Relaxed crystal structures

Li3Ni7P4 (C2/m), relaxed in r2SCAN:
{"group": "C2/m", "cell": {"a": 13.48, "b": 3.571, "c": 8.223, "beta": 123.71}, "sites": [["Li", "2a", 0, 0, 0], ["Li", "4i", 0.3253, 0, 0.3251], ["Ni", "2c", 0, 0, 0.5], ["Ni", "4i", 0.1714, 0, 0.4277], ["Ni", "4i", 0.3077, 0, 0.9715], ["Ni", "4i", 0.4891, 0, 0.7152], ["P", "4i", 0.1091, 0, 0.8213], ["P", "4i", 0.3335, 0, 0.7313]]}

Li2Ni3Zn4 (P-3m1), relaxed in r2SCAN:
{"group": "P-3m1", "cell": {"a": 4.061, "c": 7.469}, "sites": [["Li", "2d", "1/3", "2/3", 0.2243], ["Ni", "1a", 0, 0, 0], ["Ni", "2d", "1/3", "2/3", 0.5509], ["Zn", "2c", 0, 0, 0.336], ["Zn", "2d", "1/3", "2/3", 0.8865]]}

Li2Ni3Zn4 (P-3m1), relaxed in r2SCAN:
{"group": "P-3m1", "cell": {"a": 4.058, "c": 7.636}, "sites": [["Li", "2d", "1/3", "2/3", 0.5531], ["Ni", "1a", 0, 0, 0], ["Ni", "2d", "1/3", "2/3", 0.2074], ["Zn", "2c", 0, 0, 0.3198], ["Zn", "2d", "1/3", "2/3", 0.8872]]}

Li3Ni4Ge2 (P-3m1), relaxed in r2SCAN:
{"group": "P-3m1", "cell": {"a": 3.966, "c": 7.509}, "sites": [["Li", "1a", 0, 0, 0], ["Li", "2d", "1/3", "2/3", 0.4419], ["Ni", "2c", 0, 0, 0.3139], ["Ni", "2d", "1/3", "2/3", 0.1071], ["Ge", "2d", "1/3", "2/3", 0.783]]}

LiCaNi2Ge2 (P-3m1), relaxed in r2SCAN:
{"group": "P-3m1", "cell": {"a": 4.047, "c": 6.821}, "sites": [["Li", "1a", 0, 0, 0], ["Ca", "1b", 0, 0, 0.5], ["Ni", "2d", "1/3", "2/3", 0.137], ["Ge", "2d", "1/3", "2/3", 0.7942]]}

LiCaNi2Ge2 (Pmn21), relaxed in r2SCAN:
{"group": "Pmn2_1", "cell": {"a": 4.104, "b": 7.321, "c": 6.389}, "sites": [["Ca", "2a", 0, 0.7221, 0.69], ["Li", "2a", 0, 0.1654, 0.8321], ["Ni", "2a", 0, 0.886, 0.1105], ["Ni", "2a", 0, 0.3652, 0.508], ["Ge", "2a", 0, 0.5771, 0.2025], ["Ge", "2a", 0, 0.0563, 0.4225]]}
